Relaxed crystal structures

HfW3O8 (P3m1), relaxed in r2SCAN:
{"group": "P3m1", "cell": {"a": 5.721, "c": 4.887}, "sites": [["W", "3d", 0.4816, 0.5184, 0], ["Hf", "1a", 0, 0, 0.4748], ["O", "1b", "1/3", "2/3", 0.2904], ["O", "1c", "2/3", "1/3", 0.8047], ["O", "3d", 0.1645, 0.8355, 0.7503], ["O", "3d", 0.8323, 0.1677, 0.2226]]}

TaW3O8 (P3m1), relaxed in r2SCAN:
{"group": "P3m1", "cell": {"a": 5.703, "c": 4.771}, "sites": [["W", "3d", 0.4811, 0.5189, 0], ["Ta", "1a", 0, 0, 0.4836], ["O", "1b", "1/3", "2/3", 0.2953], ["O", "1c", "2/3", "1/3", 0.8037], ["O", "3d", 0.1614, 0.8386, 0.7347], ["O", "3d", 0.8367, 0.1633, 0.2313]]}

GeW3O8 (P3m1), relaxed in r2SCAN:
{"group": "P3m1", "cell": {"a": 5.649, "c": 4.542}, "sites": [["W", "3d", 0.4827, 0.5173, 0], ["Ge", "1a", 0, 0, 0.4799], ["O", "1b", "1/3", "2/3", 0.3049], ["O", "1c", "2/3", "1/3", 0.7914], ["O", "3d", 0.1579, 0.8421, 0.7356], ["O", "3d", 0.8387, 0.1613, 0.2415]]}

AlTa3O8 (Cmmm), relaxed in r2SCAN:
{"group": "Cmmm", "cell": {"a": 6.718, "b": 6.595, "c": 5.944}, "sites": [["Ta", "4k", 0, 0, 0.2237], ["Al", "2b", 0.5, 0, 0], ["Ta", "2c", 0.5, 0, 0.5], ["O", "4g", 0.2272, 0, 0], ["O", "4h", 0.2037, 0, 0.5], ["O", "8n", 0, 0.3042, 0.2455]]}

W3MoO8 (P2), relaxed in r2SCAN:
{"group": "P2", "cell": {"a": 4.873, "b": 5.676, "c": 4.714, "beta": 90.16}, "sites": [["Mo", "1a", 0, 0.105, 0], ["W", "1b", 0, 0.8941, 0.5], ["W", "1c", 0.5, 0.605, 0], ["W", "1d", 0.5, 0.3913, 0.5], ["O", "2e", 0.2539, 0.3535, 0.8504], ["O", "2e", 0.2498, 0.1413, 0.3565], ["O", "2e", 0.7504, 0.6429, 0.6522], ["O", "2e", 0.7517, 0.8501, 0.1559]]}

W3MoO8 (P1), no spin, relaxed in r2SCAN:
{"group": "P1", "cell": {"a": 4.807, "b": 5.649, "c": 4.877, "alpha": 83.65, "beta": 90.24, "gamma": 90.08}, "sites": [["Mo", "1a", 0, 0.108, 0.022], ["W", "1a", -0.02, 0.8681, 0.4701], ["W", "1a", 0.4776, 0.607, 0.0201], ["W", "1a", 0.5024, 0.3647, 0.4724], ["O", "1a", 0.2843, 0.3538, 0.8418], ["O", "1a", 0.7559, 0.3505, 0.1505], ["O", "1a", 0.2593, 0.1219, 0.3502], ["O", "1a", 0.7755, 0.1156, 0.6434], ["O", "1a", 0.7041, 0.6188, 0.6502], ["O", "1a", 0.2218, 0.6232, 0.3447], ["O", "1a", 0.7217, 0.8482, 0.1508], ["O", "1a", 0.1999, 0.848, 0.8393]]}

Ta3NbO8 (C2), relaxed in r2SCAN:
{"group": "C2", "cell": {"a": 9.466, "b": 6.115, "c": 4.787, "beta": 93.34}, "sites": [["Ta", "2a", 0, 0, 0], ["Ta", "4c", 0.2396, 0.7841, 0.4336], ["Nb", "2a", 0, 0.5708, 0], ["O", "4c", 0.1067, 0.279, 0.8106], ["O", "4c", 0.1073, 0.7949, 0.7475], ["O", "4c", 0.1506, 0.5084, 0.3103], ["O", "4c", 0.1537, 0.0612, 0.3006]]}

W3MoO8 (P3m1), relaxed in r2SCAN:
{"group": "P3m1", "cell": {"a": 5.706, "c": 4.758}, "sites": [["W", "3d", 0.4822, 0.5178, 0], ["Mo", "1a", 0, 0, 0.4843], ["O", "1b", "1/3", "2/3", 0.2944], ["O", "1c", "2/3", "1/3", 0.8002], ["O", "3d", 0.1625, 0.8375, 0.7439], ["O", "3d", 0.836, 0.164, 0.2239]]}

HfW3O8 (Pm), no spin, relaxed in r2SCAN:
{"group": "Pm", "cell": {"a": 5.007, "b": 5.702, "c": 4.783, "beta": 91.34}, "sites": [["W", "2c", 0.02, 0.2264, 0], ["W", "1a", 0.4515, 0, 0.002], ["Hf", "1b", 0.5308, 0.5, 0.4879], ["O", "1a", 0.1681, 0, 0.2964], ["O", "1b", 0.1597, 0.5, 0.2295], ["O", "2c", 0.6684, 0.2419, 0.2279], ["O", "1a", 0.8047, 0, 0.7696], ["O", "1b", 0.8404, 0.5, 0.7674], ["O", "2c", 0.3245, 0.2556, 0.7475]]}

W3MoO8 (P1), relaxed in r2SCAN:
{"group": "P1", "cell": {"a": 5.563, "b": 4.898, "c": 5.663, "alpha": 90.15, "beta": 120.64, "gamma": 89.94}, "sites": [["Mo", "1a", 0.229, 0.99, 0.012], ["W", "1a", 0.7743, 0.0034, 0.9835], ["W", "1a", 0.7696, 0.4886, 0.4819], ["W", "1a", 0.2313, 0.5046, 0.5135], ["O", "1a", 0.1104, 0.2178, 0.2339], ["O", "1a", 0.8826, 0.776, 0.7611], ["O", "1a", 0.8876, 0.718, 0.2637], ["O", "1a", 0.1121, 0.2791, 0.7305], ["O", "1a", 0.3914, 0.6894, 0.2982], ["O", "1a", 0.6102, 0.2961, 0.6995], ["O", "1a", 0.6147, 0.1973, 0.2002], ["O", "1a", 0.3955, 0.7976, 0.794]]}
